Relaxed surfaces of CuNi2 (P-3m1)

Miller indices refer to the conventional cell with roughly a = 2.5 Å, c = 6.1 Å. A slab's termination, or an adsorbate's site, needn't be the most stable one. Unless it was free, the lattice is the bulk crystal's, which may come from another functional.

A (0001) slab (3 Cu and 6 Ni atoms, net moment 3.9 μB), relaxed in r2SCAN with the first 3 atoms held:
9
Lattice="2.474 0 0 -1.237 2.1425 0 0 0 30.3921" pbc="T T F"
Ni 0 1.428 13.174
Ni 1.237 0.714 15.157
Cu 0 0 17.218
Ni 0 1.428 7.078
Ni 1.237 0.714 9.042
Cu 0 0 11.112
Ni 0 1.428 19.274
Ni 1.237 0.714 21.257
Cu 0 0 23.301

A (01-11) slab (6 Cu and 12 Ni atoms, net moment 8.3 μB), relaxed in r2SCAN:
18
Lattice="2.474 0 0 -1.237 6.4693 0 0 0 24.2652" pbc="T T F"
Cu 1.237 6.468 7.028
Ni 1.237 2.209 7.121
Ni 0 4.287 7.129
Cu 1.237 0.684 9.08
Ni 0 2.866 9.104
Ni 1.237 4.991 9.113
Cu 0 1.408 11.119
Ni 1.237 3.601 11.115
Ni 0 5.698 11.126
Cu 1.237 2.14 13.146
Ni 0 4.319 13.14
Ni 1.237 6.416 13.15
Ni 1.237 0.682 15.161
Cu 0 2.864 15.185
Ni 1.237 5.026 15.152
Ni 0 1.339 17.144
Ni 0 5.73 17.136
Cu 1.237 3.549 17.238

A (10-10) slab (10 Cu and 20 Ni atoms, net moment 13.8 μB), relaxed in r2SCAN:
30
Lattice="2.474 0 0 0 12.2084 0 0 0 24.8527" pbc="T T F"
Cu 0 0.05 7.146
Ni 1.237 2.069 7.866
Ni 1.237 8.244 7.893
Ni 0 4.002 8.528
Ni 0 10.163 8.491
Cu 1.237 6.08 9.073
Cu 1.237 12.183 9.244
Ni 0 8.129 9.917
Ni 0 2.043 9.96
Ni 1.237 4.053 10.631
Ni 1.237 10.139 10.648
Cu 0 6.106 11.296
Cu 0 12.206 11.394
Ni 1.237 2.067 12.093
Ni 1.237 8.168 12.063
Ni 0 4.037 12.76
Ni 0 10.145 12.79
Cu 1.237 6.106 13.458
Cu 1.237 12.207 13.557
Ni 0 2.051 14.222
Ni 0 8.174 14.205
Ni 1.237 4.062 14.893
Ni 1.237 10.183 14.936
Cu 0 6.13 15.609
Cu 0 0.024 15.779
Ni 1.237 2.102 16.325
Ni 1.237 8.149 16.362
Ni 0 4.035 16.986
Ni 0 10.069 16.96
Cu 1.237 6.054 17.707

A (01-12) slab (12 Cu and 24 Ni atoms, net moment 17.1 μB), relaxed in r2SCAN:
36
Lattice="2.474 0 0 0 14.9162 0 0 0 24.6616" pbc="T T F"
Cu 0 14.814 7.133
Ni 1.237 12.779 7.719
Ni 1.237 5.402 7.791
Ni 0 3.413 8.274
Ni 0 10.804 8.262
Cu 1.237 1.289 8.742
Cu 1.237 8.654 8.697
Ni 0 6.644 9.425
Ni 0 14.063 9.441
Ni 1.237 4.576 10.025
Ni 1.237 11.985 9.999
Cu 0 9.854 10.534
Cu 0 2.447 10.588
Ni 1.237 0.369 11.169
Ni 1.237 7.797 11.174
Ni 0 13.257 11.719
Ni 0 5.792 11.756
Cu 1.237 11.138 12.308
Cu 1.237 3.706 12.354
Ni 0 1.587 12.943
Ni 0 9.052 12.906
Ni 1.237 7.047 13.487
Ni 1.237 14.475 13.493
Cu 0 4.99 14.128
Cu 0 12.398 14.074
Ni 1.237 10.269 14.637
Ni 1.237 2.859 14.663
Ni 0 0.781 15.221
Ni 0 8.2 15.237
Cu 1.237 13.555 15.92
Cu 1.237 6.19 15.964
Ni 0 4.04 16.4
Ni 0 11.431 16.388
Ni 1.237 2.065 16.943
Ni 1.237 9.442 16.87
Cu 0 0.03 17.529
